Relaxed surfaces of SrSbFeO5 (Pbam)

Miller indices refer to the conventional cell with roughly a = 7.8 Å, b = 8.8 Å, c = 6.1 Å. A slab's termination, or an adsorbate's site, needn't be the most stable one. Unless it was free, the lattice is the bulk crystal's, which may come from another functional.

A (111) slab (16 Fe, 80 O, 16 Sb and 16 Sr atoms), relaxed in r2SCAN:
128
Lattice="9.9008 0 0 -3.7832 10.0898 0 0 0 32.7984" pbc="T T F"
O 0.902 5.3 7.297
Sr 3.277 6.129 8.108
O 8.087 4.341 8.22
O 2.223 8.329 8.318
Sb -0.141 5.067 8.809
O 7.311 1.682 8.908
Sb 2.728 9.994 9.011
Fe 6.631 3.562 9.108
O 5.136 4.735 9.068
O 4.724 9.33 9.094
O 4.821 0.799 9.163
Sr 0.024 1.305 9.186
O -1.9 9.825 9.187
O 1.793 5.25 9.769
O 2.227 2.342 9.922
O -0.778 6.536 9.882
Fe -1.619 8.266 10.057
Fe 3.318 0.736 10.231
O -0.138 3.654 10.286
O 4.16 6.923 10.602
O 2.877 9.458 10.943
O 6.607 3.803 10.969
Fe 5.125 5.165 10.974
Sr 1.504 7.33 11.04
Sb 4.773 8.752 10.981
Sb 1.729 3.803 11.077
O -0.302 9.01 11.104
O 6.671 8.042 11.174
O 9.172 0.472 11.517
O 3.637 4.085 11.76
O 4.139 1.32 12.001
Sr 6.749 1.574 12.083
Sr -1.473 4.738 12.298
O 1.11 5.102 12.427
O 1.645 2.366 12.575
O 6.034 5.856 12.673
O 4.689 8.35 13.019
Fe 0.188 1.187 13.219
Sb 3.546 2.669 13.233
Sb 6.593 7.654 13.173
O 8.668 2.504 13.355
O -1.374 7.031 13.362
O 1.794 7.597 13.438
Sr -0.086 9.258 13.503
O -2.755 9.472 13.612
O 5.47 2.855 13.883
O 6.073 0.117 14.129
Fe 2.004 5.792 14.124
Fe 3.249 8.414 14.413
O 2.95 4.037 14.468
O 3.544 1.308 14.75
O 7.994 4.696 14.884
O 0.362 1.571 15.136
O 3.435 6.625 15.144
O 6.61 7.148 15.137
Sr 5.311 4.98 15.164
Fe -1.037 2.89 15.258
Sb -1.373 6.515 15.325
Sb 5.457 1.492 15.367
O 0.542 5.826 15.461
O -0.794 8.301 15.84
O 7.376 1.792 15.995
O 4.112 9.081 16.114
Sr -3.129 9.421 16.223
Sr 2.235 2.485 16.558
O 4.894 2.825 16.667
O 5.414 0.025 16.786
O -0.099 3.605 16.941
O -1.435 6.08 17.319
Sb 7.333 0.325 17.414
Sb 0.479 5.392 17.456
Fe 0.143 9.017 17.523
O 2.527 0.246 17.645
O 2.397 4.759 17.644
O 5.572 5.282 17.638
Sr 3.696 6.927 17.617
O 1.013 7.211 17.896
O 9.246 0.509 18.031
O 6.057 7.869 18.313
Fe 5.758 3.492 18.368
O 6.717 1.7 18.652
Fe 7.003 6.115 18.657
O 3.537 9.052 18.898
O 1.862 2.434 19.168
Sr -0.808 2.649 19.278
O 7.213 4.31 19.343
O 0.48 4.875 19.419
O 0.339 9.402 19.426
Sb 5.461 9.238 19.548
Fe 2.702 0.63 19.562
Sb 2.414 4.253 19.608
O 4.318 3.556 19.762
O 2.973 6.05 20.108
O -2.538 9.541 20.206
O -2.004 6.804 20.354
Sr 0.579 7.169 20.483
Sr 6.041 0.243 20.698
O 8.651 0.497 20.78
O 5.37 7.821 21.02
O 3.618 1.345 21.264
O 2.336 3.865 21.606
O -0.592 2.897 21.677
Sr 7.503 4.577 21.741
Sb -2.623 8.104 21.704
O 6.13 2.449 21.838
Sb 4.234 3.155 21.799
Fe 3.882 6.742 21.807
O 2.4 8.104 21.812
O 4.847 4.984 22.179
O -0.756 8.253 22.495
Fe 9.472 1.08 22.55
Fe 0.725 3.641 22.724
O -0.117 5.371 22.899
O -3.121 9.564 22.859
O 7.214 6.657 23.012
Sr 2.865 0.511 23.596
O 7.969 1.019 23.618
O 1.006 2.082 23.594
O 4.283 2.576 23.687
O 3.871 7.172 23.713
Fe 2.376 8.345 23.673
Sb 6.279 1.913 23.769
O 5.48 0.135 23.872
Sb -0.753 6.84 23.972
O 6.783 3.578 24.462
O 0.92 7.566 24.561
Sr 5.73 5.778 24.673
O -1.796 6.608 25.484

A (100) slab (16 Fe, 80 O, 16 Sb and 16 Sr atoms), relaxed in r2SCAN:
128
Lattice="10.7758 0 0 -3.8237 10.0746 0 0 0 29.5472" pbc="T T F"
O 2.149 2.235 7.707
O 3.892 4.751 7.71
O 5.625 7.272 7.707
O -3.408 9.788 7.71
Sr 5.948 3.332 8.077
Sr -1.352 8.369 8.077
O -0.616 2.441 8.4
O 0.975 4.747 8.4
O 2.86 7.479 8.4
O 4.451 9.784 8.4
Fe -0.807 4.275 8.538
Fe 2.67 9.312 8.538
O 6.104 1.017 8.84
O 8.167 4.007 8.84
O -1.196 6.054 8.84
O 0.867 9.045 8.84
Sb 0.887 1.286 8.885
Sb 2.588 3.752 8.885
Sb 4.363 6.323 8.885
Sb 6.064 8.789 8.885
O 2.408 0.241 9.636
O 4.105 2.7 9.636
O 5.884 5.278 9.636
O 7.581 7.738 9.636
Fe 4.331 0.73 9.7
Fe 7.807 5.767 9.7
Sr 8.359 1.668 9.993
Sr 1.059 6.705 9.993
O 10.409 0.253 10.117
O 3.109 5.291 10.117
O 1.375 2.769 10.244
O 4.851 7.806 10.244
O 4.907 0.332 11.556
O 6.719 2.8 11.584
O 8.383 5.369 11.556
O -0.581 7.837 11.584
Sr 4.645 4.23 11.819
Sr -2.654 9.268 11.819
Fe 0.736 3.21 12.036
Fe 4.212 8.248 12.036
O 7.702 0.197 12.08
O 9.501 2.804 12.08
O 0.402 5.234 12.08
O 2.201 7.841 12.08
Sb 6.24 1.249 12.811
Sb 7.998 3.797 12.811
Sb -1.06 6.287 12.811
Sb 0.698 8.835 12.811
O 0.995 1.465 12.859
O 2.46 3.587 12.859
O 4.471 6.502 12.859
O 5.936 8.624 12.859
O 4.739 2.238 13.548
O 6.541 4.85 13.548
O -2.561 7.275 13.548
O -0.758 9.888 13.548
Fe 2.737 1.829 13.614
Fe 6.213 6.866 13.614
Sr 9.572 0.831 13.855
Sr 2.272 5.868 13.855
O 7.51 2.253 14.025
O -1.442 4.713 14.049
O 0.211 7.291 14.025
O 2.034 9.75 14.049
O 2.208 2.194 15.498
O 3.861 4.772 15.523
O 5.684 7.232 15.498
O -3.439 9.809 15.523
Sr 5.922 3.349 15.692
Sr -1.378 8.387 15.692
Fe -0.913 4.348 15.933
Fe 2.564 9.385 15.933
O -0.585 2.332 15.999
O 1.088 4.756 15.999
O 2.891 7.369 15.999
O 4.565 9.794 15.999
O 6.11 1.068 16.688
Sb 0.872 1.279 16.737
Sb 2.59 3.768 16.737
O 8.121 3.983 16.688
O -1.19 6.106 16.688
Sb 4.348 6.316 16.737
Sb 6.066 8.806 16.737
O 0.821 9.021 16.688
O 2.374 0.286 17.468
Fe 4.385 0.692 17.51
O 4.051 2.716 17.468
O 5.85 5.323 17.468
Fe 7.861 5.729 17.51
O 7.527 7.753 17.468
Sr 8.295 1.712 17.729
Sr 0.995 6.749 17.729
O 10.368 0.281 17.963
O 1.256 2.851 17.992
O 3.068 5.319 17.963
O 4.732 7.889 17.992
O 5.023 0.252 19.303
O 8.499 5.289 19.303
O 6.758 2.773 19.43
O -0.542 7.81 19.43
Sr 4.708 4.187 19.554
Sr -2.592 9.224 19.554
Fe 0.68 3.249 19.847
Fe 4.156 8.286 19.847
O 7.754 0.183 19.911
O 9.532 2.76 19.911
O 0.455 5.221 19.911
O 2.233 7.797 19.911
Sb 6.237 1.234 20.662
O 1.04 1.489 20.706
O 2.453 3.536 20.706
Sb 8.012 3.805 20.662
Sb -1.062 6.271 20.662
O 4.516 6.527 20.706
O 5.929 8.574 20.706
Sb 0.712 8.843 20.662
Fe 2.843 1.756 21.008
Fe 6.319 6.794 21.008
O 4.624 2.228 21.147
O 6.51 4.961 21.147
O -2.676 7.265 21.147
O -0.79 9.998 21.147
Sr 9.597 0.814 21.47
Sr 2.297 5.851 21.47
O 7.54 2.233 21.837
O -1.501 4.753 21.839
O 0.24 7.27 21.837
O 1.975 9.791 21.839

A (021) slab (24 Fe, 120 O, 24 Sb and 24 Sr atoms), relaxed in r2SCAN:
192
Lattice="15.5653 0 0 7.7826 15.1158 0 0 0 27.3504" pbc="T T F"
O 7.216 3.757 7.723
O 14.999 3.757 7.723
O 12.24 11.294 7.72
O 20.022 11.294 7.72
Sr 6.338 9.916 8.649
Sr 14.12 9.916 8.649
Sr 5.34 2.354 8.652
Sr 13.123 2.354 8.652
O 4.413 4.554 9.049
O 12.196 4.554 9.049
O 7.275 12.114 9.048
O 15.058 12.114 9.048
Sb 7.916 4.332 9.327
Sb 15.698 4.332 9.327
Sb 11.546 11.889 9.321
Sb 19.328 11.889 9.321
O 7.019 0.553 9.576
O 14.802 0.553 9.576
Fe 4.994 6.146 9.647
Fe 12.777 6.146 9.647
O 4.661 8.105 9.576
O 12.444 8.105 9.576
Fe 14.474 13.708 9.645
Fe 22.257 13.708 9.645
O 9.088 2.666 9.727
O 16.871 2.666 9.727
O 6.924 6.066 9.698
O 14.707 6.066 9.698
O 10.369 10.221 9.726
O 18.152 10.221 9.726
O 12.536 13.607 9.664
O 20.318 13.607 9.664
O 9.244 5.376 10.245
O 17.026 5.376 10.245
O 10.224 12.93 10.26
O 18.007 12.93 10.26
O 6.711 3.222 10.536
O 14.494 3.222 10.536
O 12.747 10.775 10.534
O 20.53 10.775 10.534
O 4.004 1.286 10.885
O 11.787 1.286 10.885
Sb 7.931 1.624 10.946
Sb 15.714 1.624 10.946
Fe 8.369 7.102 10.868
Fe 16.152 7.102 10.868
O 7.667 8.845 10.886
O 15.449 8.845 10.886
Sb 11.526 9.178 10.941
Sb 19.309 9.178 10.941
Fe 11.069 14.667 10.881
Fe 18.852 14.667 10.882
Sr 3.136 3.71 11.087
Sr 10.919 3.71 11.087
Sr 8.543 11.266 11.086
Sr 16.325 11.266 11.086
O 1.281 0.044 11.473
O 9.064 0.044 11.473
O 4.728 5.697 11.485
O 12.511 5.697 11.485
O 10.394 7.6 11.472
O 18.177 7.6 11.472
O 6.947 13.259 11.484
O 14.73 13.259 11.484
O 6.612 0.778 12.367
O 14.395 0.778 12.367
O 5.062 8.336 12.366
O 12.844 8.336 12.366
O 8.59 2.642 12.519
O 16.372 2.642 12.519
O 10.866 10.198 12.517
O 18.648 10.198 12.517
Sr 6.738 4.546 12.607
Sr 14.521 4.546 12.607
O 7.719 6.839 12.606
O 15.501 6.839 12.606
Sr 12.717 12.106 12.598
Sr 20.5 12.106 12.598
O 11.734 14.4 12.61
O 19.517 14.4 12.61
Fe 4.751 1.075 12.849
Fe 12.534 1.075 12.849
Sb 3.874 6.762 12.837
Sb 11.657 6.762 12.837
Fe 6.924 8.63 12.84
Fe 14.707 8.63 12.84
Sb 7.799 14.32 12.84
Sb 15.582 14.32 12.84
O 4.662 3.062 13.064
O 12.445 3.062 13.064
O 7.012 10.62 13.063
O 14.795 10.62 13.063
O 2.699 5.157 13.21
O 10.482 5.157 13.21
O 8.976 12.717 13.211
O 16.759 12.717 13.211
O 5.084 5.746 14.14
O 12.866 5.746 14.14
O 14.372 13.302 14.139
O 22.154 13.302 14.139
O 0.771 0.283 14.288
O 8.553 0.283 14.288
O 10.903 7.842 14.286
O 18.686 7.842 14.286
Fe 8.641 2.273 14.511
Fe 16.424 2.273 14.511
Sb 3.908 4.141 14.514
Sb 11.691 4.141 14.513
Fe 10.814 9.829 14.501
Fe 18.596 9.829 14.501
Sb 7.766 11.699 14.51
Sb 15.549 11.699 14.51
O 7.847 4.065 14.745
O 15.629 4.065 14.745
Sr 8.827 6.357 14.744
Sr 16.61 6.357 14.744
O 11.614 11.619 14.741
O 19.397 11.619 14.741
O 4.699 0.706 14.834
O 12.482 0.706 14.834
O 6.975 8.262 14.832
O 14.758 8.262 14.832
Sr 10.631 13.913 14.752
Sr 18.414 13.913 14.752
O 2.721 2.568 14.984
O 10.504 2.568 14.984
O 8.953 10.125 14.983
O 16.736 10.125 14.983
O 5.171 3.303 15.879
O 12.954 3.303 15.879
O 3.055 5.206 15.866
O 10.837 5.206 15.866
O 6.502 10.859 15.877
O 14.284 10.859 15.877
O 8.618 12.76 15.866
O 16.401 12.76 15.866
Sr 4.647 7.193 16.263
Sr 12.429 7.193 16.263
Sr 14.805 14.753 16.264
Sr 22.588 14.753 16.264
Sb 4.039 1.725 16.409
Sb 11.822 1.725 16.409
Sb 7.634 9.279 16.404
Sb 15.416 9.279 16.404
O 7.899 2.059 16.464
O 15.681 2.059 16.464
Fe 7.196 3.801 16.482
Fe 14.979 3.801 16.482
O 11.561 9.618 16.465
O 19.344 9.618 16.465
Fe 12.279 11.352 16.469
Fe 20.061 11.352 16.469
O 2.818 0.129 16.817
O 10.601 0.129 16.817
O 8.854 7.682 16.815
O 16.637 7.682 16.815
O 6.322 5.528 17.105
O 14.104 5.528 17.105
O 13.124 13.089 17.091
O 20.906 13.089 17.091
O 5.196 0.682 17.625
O 12.979 0.683 17.625
O 6.477 8.237 17.623
O 14.26 8.238 17.623
Fe 2.789 4.757 17.704
O 8.641 4.838 17.653
Fe 10.571 4.757 17.704
O 16.423 4.838 17.653
Fe 8.874 12.311 17.705
Fe 16.656 12.311 17.705
O 10.812 12.413 17.686
O 18.595 12.413 17.686
O 3.121 2.799 17.775
O 10.904 2.799 17.775
O 8.546 10.35 17.774
O 16.329 10.35 17.774
Sb 7.649 6.572 18.023
Sb 15.432 6.572 18.023
Sb 11.802 14.131 18.029
Sb 19.585 14.131 18.029
O 3.369 6.349 18.301
O 11.152 6.349 18.301
O 8.29 13.905 18.302
O 16.072 13.905 18.302
Sr 1.445 0.987 18.701
Sr 9.227 0.987 18.701
Sr 10.225 8.549 18.698
Sr 18.008 8.549 18.698
O 8.349 7.146 19.628
O 16.132 7.146 19.628
O 11.108 14.725 19.631
O 18.891 14.725 19.631

A (110) slab (16 Fe, 80 O, 16 Sb and 16 Sr atoms), relaxed in r2SCAN:
128
Lattice="11.7996 0 0 0 12.2404 0 0 0 27.5601" pbc="T T F"
O 6.247 1.668 7.946
O 6.214 4.212 7.87
Sr 10.08 12.201 7.945
O 0.129 1.78 8.101
O 0.11 10.497 8.093
Fe 4.971 2.941 8.21
Sr 1.683 12.227 8.362
Fe 7.443 2.996 8.518
O 8.475 1.62 9.194
O 8.354 4.387 9.183
O 8.191 7.628 9.171
O 8.443 10.947 9.174
Fe 0.487 2.832 9.529
O 3.619 2.951 9.494
O 3.733 6.127 9.468
Sr 6.357 6.158 9.514
Fe 0.466 9.418 9.517
O 3.694 9.314 9.551
O 3.796 0.015 9.674
Sr 6.384 12.14 9.719
O 1.422 4.39 10.178
O 1.403 7.864 10.16
O 10.384 6.08 10.256
O 10.464 9.212 10.282
O 10.474 0.065 10.385
O 1.521 1.471 10.431
O 10.526 3.045 10.394
O 1.492 10.795 10.427
Sb 3.298 7.706 10.648
Sb 3.277 4.617 10.715
Sb 9.179 7.643 10.736
Sb 9.277 4.589 10.898
Sb 3.386 10.675 10.941
Sb 9.226 10.707 10.889
Sb 3.388 1.531 10.983
Sb 9.292 1.557 11.009
O 5.141 4.519 11.305
O 5.143 7.716 11.36
O 7.978 9.233 11.419
O 5.258 1.589 11.467
O 8.042 3.052 11.497
O 8.032 6.036 11.451
O 5.236 10.686 11.54
O 8.102 0.062 11.566
Sr 0.329 6.161 11.945
O 2.834 6.155 11.919
O 3.009 3.099 12.166
O 2.958 9.153 12.171
Sr 0.373 12.238 12.232
O 2.991 12.235 12.194
Fe 6.267 9.165 12.346
Fe 6.274 3.079 12.397
O 10.034 7.725 12.529
O 10.109 10.666 12.632
O 10.163 1.592 12.739
O 10.126 4.534 12.659
Sr 4.852 6.137 13.439
Fe 11.056 9.165 13.517
Sr 5.008 -0.001 13.646
Fe 11.167 3.087 13.589
O 0.823 4.32 13.696
O 0.706 7.93 13.691
O 6.729 1.785 13.805
O 6.571 4.349 13.758
O 6.603 7.906 13.754
O 6.762 10.469 13.801
O 0.827 1.81 13.867
Sr 8.325 6.12 13.913
O 0.71 10.441 13.863
Fe 2.278 3.045 14.043
Fe 2.166 9.207 13.97
Sr 8.481 0.017 14.12
O 3.171 7.713 14.82
O 3.224 4.546 14.926
O 3.208 10.654 14.9
O 3.299 1.605 15.03
Fe 7.066 3.045 15.213
Fe 7.059 9.199 15.162
Sr 1.16 6.117 15.327
O 10.375 3.033 15.387
O 10.342 6.115 15.365
O 10.324 9.22 15.393
Sr 1.204 0.041 15.613
O 10.499 0.035 15.64
O 8.097 4.566 16.019
O 5.231 6.182 15.993
O 5.355 3.113 16.14
O 8.075 7.709 16.091
O 5.291 9.172 16.064
O 5.301 12.156 16.108
O 8.19 1.596 16.198
O 8.192 10.639 16.254
Sb 4.041 7.678 16.549
Sb 9.947 4.554 16.617
Sb 9.945 7.652 16.576
Sb 4.107 4.587 16.67
Sb 4.055 10.71 16.661
Sb 4.154 1.523 16.823
Sb 10.056 10.737 16.843
Sb 10.035 1.586 16.91
O 0.041 4.675 17.132
O 0.012 7.592 17.128
O 2.859 6.185 17.173
O 2.806 9.165 17.165
O 2.869 3.092 17.276
O 2.949 12.2 17.302
O 0.131 1.744 17.399
O 0.111 10.51 17.381
Sr 6.949 6.02 17.84
O 9.536 6.136 17.885
Sr 6.976 0.038 18.045
O 9.639 3.194 18.008
Fe 1.067 3.298 18.041
Fe 1.046 8.952 18.03
O 9.6 0.007 18.091
O 9.714 9.072 18.065
O 5.142 1.508 18.388
O 4.89 4.827 18.385
O 4.858 7.741 18.365
O 4.979 10.507 18.376
Fe 5.89 9.117 19.041
Sr 11.65 6.107 19.197
Fe 8.361 9.061 19.349
O 1.423 4.377 19.466
O 1.404 7.9 19.457
Sr 3.252 6.081 19.614
O 7.086 7.789 19.613
O 7.119 10.333 19.688

A (131) slab (24 Fe, 120 O, 24 Sb and 24 Sr atoms), relaxed in r2SCAN:
192
Lattice="9.9008 0 0 -1.4488 16.9399 0 0 0 31.8767" pbc="T T F"
O 0.314 15.605 7.842
O 0.38 7.292 7.918
O 7.442 12.719 8.561
Fe 8.798 6.726 8.699
Sb 2.084 7.861 8.779
O 3.196 15.735 8.862
O 2.49 12.911 9.091
Sr 0.124 12.965 9.129
Sb 1.294 16.42 9.158
O 7.495 7.83 9.281
Sr 7 10.236 9.277
Fe 6.906 14.156 9.319
O 6.656 15.929 9.316
O 2.191 5.895 9.517
O 4.268 7.465 9.695
O 3.639 1.109 9.769
O 6.62 2.969 9.765
O -0.344 10.386 9.759
Sr 6.159 0.458 9.874
Sr 9.043 3.145 9.985
O 5.203 13.555 10.01
O 1.211 0.526 10.107
O 8.774 5.61 10.128
Sb 3.238 14.218 10.168
O 4.767 10.743 10.279
O 8.352 14.423 10.311
Sb 3.923 5.764 10.444
O 1.339 15.002 10.544
O 4.007 3.789 10.606
O 1.442 8.483 10.576
Fe 8.135 16.416 10.617
Fe 2.469 2.16 10.906
O 5.92 5.59 10.883
Fe 7.296 7.011 11.035
O 8.431 0.996 11.107
Fe 0.584 10.162 11.177
Sb 5.91 3.604 11.405
O 7.144 11.484 11.413
O 1.117 3.346 11.466
Sb 5.158 12.133 11.489
O 6.474 8.656 11.605
O 0.425 11.954 11.584
O 3.885 15.482 11.566
Sr 0.767 5.907 11.72
Sr 3.87 8.91 11.713
O 3.285 12.829 11.824
O 5.883 1.687 12.144
O 7.834 3.477 12.193
O 3.308 6.175 12.195
O -1.102 15.941 12.401
O 8.984 9.399 12.504
Sr 8.437 13.316 12.526
O 1.891 10.231 12.572
O 2.723 1.7 12.701
O 8.37 6.712 12.669
Sr 1.548 16.121 12.661
Sb 7.767 1.578 12.847
Sb 7.085 10.067 12.813
O 5.771 13.497 12.762
Fe 1.841 12.156 12.926
O 5.193 10.711 13.009
O 5.28 4.228 13.164
Fe 4.836 15.206 13.325
O 6.309 16.56 13.372
Fe 1.278 2.823 13.466
O 9.7 1.525 13.572
O 0.822 13.824 13.599
O 0.99 7.341 13.819
O 0.475 4.571 13.949
Fe 4.352 5.902 13.902
Sb 8.993 8.044 13.989
O 4.209 7.823 14.1
Sb 8.19 16.486 14.142
O 7.709 11.34 14.154
O 3.461 16.343 14.159
O 7.085 8.659 14.32
Sr 4.599 1.866 14.357
Sr 7.63 4.699 14.353
O 7.211 2.114 14.625
O 2.68 11.853 14.719
O 8.2 14.543 14.728
O 0.205 16.336 14.797
Sr 2.301 9.26 14.87
Sr 5.371 12.14 14.998
O 2.896 5.264 15.1
O 5.751 6.071 15.209
O 5.006 14.58 15.169
O 2.206 2.604 15.254
Sb 0.988 5.939 15.271
O -0.34 9.349 15.308
O 8.983 6.568 15.412
Fe 5.597 8.006 15.428
Sb 0.206 14.395 15.368
O 9.022 0.121 15.875
Fe 8.616 11.091 15.92
O 0.199 12.425 15.863
O 4.662 9.712 16.003
O 2.135 14.348 16.014
Fe 3.619 15.682 15.958
Fe 8.087 1.826 16.45
O 4.701 3.265 16.467
Sb 2.128 12.378 16.51
O 4.123 0.484 16.57
Sb 2.795 3.894 16.608
O 1.576 7.229 16.624
O 7.932 3.762 16.669
O 7.229 12.193 16.709
O 0.887 4.569 16.778
Sr 6.864 14.633 16.88
Sr 1.482 0.573 17.008
O 2.13 10.437 17.081
O 4.035 12.23 17.15
O -0.345 14.92 17.159
O 6.473 7.718 17.253
Sr 6.053 5.133 17.525
Sr 9.085 7.967 17.522
O 6.598 1.173 17.558
Sb 4.046 10.287 17.736
O 8.775 10.43 17.719
O 4.526 15.433 17.724
O 9.474 2.01 17.778
Sb 4.691 1.789 17.889
O 3.307 5.263 17.929
Fe 9.331 3.931 17.976
O 2.793 2.492 18.06
O 3.983 8.308 18.306
O 1.512 12.948 18.279
Fe 2.505 7.01 18.412
O 5.927 10.213 18.506
Fe 7.399 11.567 18.553
O 8.404 5.605 18.714
O 7.042 16.062 18.869
Sb 5.917 8.255 19.031
Fe 0.493 14.617 18.952
O 6.464 13.276 19.116
Sb 5.15 16.706 19.064
O 5.314 3.121 19.209
O 1.06 8.134 19.178
Sr 0.787 10.652 19.217
O 0.444 16.541 19.306
O 4.699 0.433 19.374
Sr 3.798 13.458 19.351
O 3.437 10.832 19.477
O 0.474 3.657 19.683
O 5.849 6.356 19.684
O 7.8 8.146 19.734
O -0.95 13.943 20.054
Sr 9.814 0.923 20.165
Sr 3.015 3.925 20.159
O 7.21 1.177 20.273
O 8.35 11.29 20.312
O 1.909 14.819 20.294
O 2.665 6.486 20.413
Sb 7.077 14.64 20.389
Sb 7.773 6.229 20.473
O 5.091 15.288 20.465
Fe 1.75 16.611 20.701
Fe 6.387 2.821 20.843
O 5.253 8.837 20.771
O 7.763 4.243 20.995
Fe 1.314 7.673 20.972
O 2.34 1.349 21.303
O -0.225 6.043 21.273
Fe 4.099 10.357 21.261
O 0.995 11.771 21.334
Sb -0.141 4.069 21.434
O 3.883 12.35 21.566
O 7.468 16.029 21.599
Sb -0.905 12.555 21.709
O 4.91 4.223 21.75
O 2.57 9.307 21.768
Sr 4.641 6.688 21.893
O 7.031 13.218 21.868
Sr 7.524 9.375 22.005
O 7.063 6.864 22.113
O 0.143 8.722 22.111
O 2.678 16.387 22.119
O 9.415 2.367 22.183
O 1.591 3.938 22.361
O 6.189 2.003 22.596
O 5.578 10.844 22.562
Fe 5.328 12.616 22.558
Sr 5.235 16.536 22.601
Sb 1.039 10.352 22.72
Sr 2.209 13.808 22.748
O -0.157 13.862 22.787
O -0.862 11.037 23.017
Sb 1.698 1.973 23.099
Fe 4.886 3.107 23.179
O 4.792 14.054 23.317
O 3.403 2.541 23.96
O 2.021 11.166 24.036

A (311) slab (24 Fe, 120 O, 24 Sb and 24 Sr atoms, net moment 4 μB), relaxed in r2SCAN with the first 101 atoms held:
192
Lattice="10.7758 0 0 -0.3477 16.9982 0 0 0 31.0626" pbc="T T F"
O 9.767 2.264 11.927
O 9.593 10.763 11.927
O 3.072 3.732 12.009
Fe 9.878 8.847 12.043
O 4.733 12.924 12.205
Sr 5.935 7.854 12.293
O 1.083 15.812 12.313
O 5.869 3.834 12.509
Sr 1.017 11.792 12.529
O 2.219 6.723 12.617
Fe 7.85 10.8 12.779
O 3.88 15.915 12.813
O 8.308 0.385 12.895
O 8.135 8.884 12.895
O 5.854 10.417 12.943
Sb 2.771 0.192 12.994
O 10.198 7.071 12.991
Sb 2.598 8.692 12.994
Sr 8.143 14.892 13.046
O 1.272 1.412 13.203
Fe 10.052 1.057 13.42
O 3.078 10.624 13.366
O 10.204 13.532 13.51
O 4.048 1.637 13.618
Fe 4.2 14.111 13.709
O 0.398 4.544 13.762
O 2.205 13.756 13.925
Sr 6.109 0.276 14.083
Sb 0.878 6.477 14.134
O 4.054 8.098 14.137
Sb 0.705 14.976 14.134
O 8.397 4.751 14.186
O 6.117 6.285 14.233
O 5.943 14.784 14.233
Fe 6.402 4.368 14.349
O 10.024 16.252 14.315
O 1.257 8.446 14.511
Sr 2.459 3.376 14.6
O 8.382 11.334 14.619
Sr 8.317 7.314 14.835
O 2.046 16.354 14.816
O 9.519 2.244 14.923
Fe 4.374 6.321 15.086
O 0.404 11.437 15.12
O 4.659 4.405 15.201
O 2.378 5.939 15.249
O 4.485 12.904 15.201
O 6.722 2.592 15.297
Sb 9.897 4.213 15.3
Sb 9.724 12.712 15.3
Sr 4.667 10.414 15.352
O 8.224 13.932 15.51
O 10.377 6.146 15.673
Fe 6.228 13.577 15.726
O 6.728 9.053 15.817
O 0.225 14.156 15.924
Fe 0.724 9.633 16.015
O 7.698 0.065 16.068
O 9.504 9.278 16.231
Sb 8.178 1.998 16.441
O 0.578 3.619 16.444
Sb 8.004 10.497 16.441
Sr 2.285 12.796 16.389
O 4.921 0.273 16.492
O 2.641 1.806 16.54
O 2.467 10.305 16.54
O 6.548 11.773 16.621
Fe 2.578 16.888 16.655
O 8.556 3.967 16.818
O 4.906 6.856 16.925
Sr 9.411 15.896 16.906
Sr 4.841 2.836 17.141
O 9.345 11.876 17.122
O 5.696 14.764 17.23
Fe 0.898 1.843 17.392
O 7.704 6.958 17.426
O 1.009 8.426 17.508
O 0.835 16.925 17.508
O 9.678 1.461 17.555
Sb 6.247 8.234 17.607
O 2.898 15.112 17.604
Sb 6.074 16.733 17.607
Sr 1.191 5.935 17.658
O 4.748 9.454 17.816
O 6.901 1.668 17.979
Fe 2.752 9.098 18.032
O 3.252 4.575 18.123
O 7.524 9.678 18.231
Fe 8.024 5.155 18.321
O 3.874 12.585 18.375
O 6.028 4.799 18.538
Sb 4.528 6.019 18.747
Sr 9.585 8.318 18.695
Sb 4.354 14.518 18.747
O 7.53 16.139 18.75
O 9.767 5.827 18.846
O 1.098 12.793 18.798
O 9.593 14.326 18.846
O 3.072 7.295 18.928
Fe 9.878 12.41 18.962
O 4.733 16.487 19.124
O 8.433 7.729 7.788
O 4.595 9.347 8.314
O 6.365 16.152 8.382
O 0.391 7.902 8.454
Sb 9.593 9.127 8.536
Sr 4.644 6.963 8.59
O 8.035 10.348 8.594
O 0.029 10.565 8.687
O 6.687 5.49 8.847
Fe 6.203 9.826 8.968
O 7.386 13.578 9.19
Fe 0.641 6.344 9.428
Sr 2.209 9.425 9.399
O 9.65 5.79 9.504
Sb 8.006 6.831 9.502
Sb 7.738 15.627 9.507
O 2.42 6.783 9.598
O 4.536 13.838 9.721
O 2.212 15.255 9.677
O 6.51 8.11 9.793
Sr 9.374 12.262 9.86
O 8.667 0.379 10.035
O 4.918 3.231 10.024
Fe 2.755 13.428 10.043
O 9.543 14.952 10.001
Sr 4.511 16.383 10.038
O 9.193 8.349 10.31
O 5.673 11.251 10.29
O 1.064 4.892 10.501
Fe 0.576 15.069 10.525
O 7.743 3.369 10.604
Sb 6.249 4.571 10.597
O 0.859 13.238 10.602
O 2.897 11.573 10.689
Sb 6.136 13.219 10.656
O 4.726 5.86 10.846
Sr 1.142 2.489 10.894
Fe 2.816 5.528 11.136
O 6.587 15.142 11.108
O 3.189 1.034 11.181
Fe 8.013 1.554 11.329
O 7.478 6.056 11.28
O 3.862 9.045 11.428
O 5.993 1.163 11.61
Sb 4.557 2.455 11.807
Sr 9.503 4.744 11.823
Sb 4.374 10.967 11.831
O 7.564 12.591 11.832
O 1.108 9.244 11.86
Sr 5.934 11.484 19.137
O 1.478 2.407 19.157
O 5.911 7.418 19.444
Fe 7.782 14.317 19.357
O 2.17 10.276 19.489
Sr 1.047 15.433 19.514
O 4.256 2.573 19.615
O 5.993 13.986 19.714
O 8.286 3.892 19.792
Sb 2.749 3.803 19.925
O 10.105 10.65 19.908
O 8.149 12.604 19.905
Sr 8.586 1.317 20.045
Sb 2.58 12.268 19.952
O 1.288 5.052 20.132
O 3.106 14.18 20.277
Fe 10.038 4.625 20.406
Fe 4.538 0.865 20.482
O 4.104 5.198 20.569
O 0.377 8.11 20.619
O 10.727 0.11 20.657
O 2.698 0.359 20.828
Sr 6.156 3.706 20.848
O 4.103 11.542 20.92
Sb 1.122 1.568 20.951
O 6.143 1.344 21.137
Sb 0.854 10.044 21.071
O 6.179 10.022 21.139
O 10.378 2.775 21.152
Fe 6.388 8.18 21.203
O 1.315 11.925 21.432
O 2.39 2.934 21.656
O 9.437 5.835 21.694
Sr 2.468 6.874 21.696
O 8.227 8.285 21.679
Fe 4.211 9.832 21.684
Sr 8.381 10.878 21.698
O 2.442 9.359 22.005
O 4.774 7.994 22.055
Sb 10.014 7.602 22.202
O 10.333 9.682 22.518
O 0.595 7.097 23.352
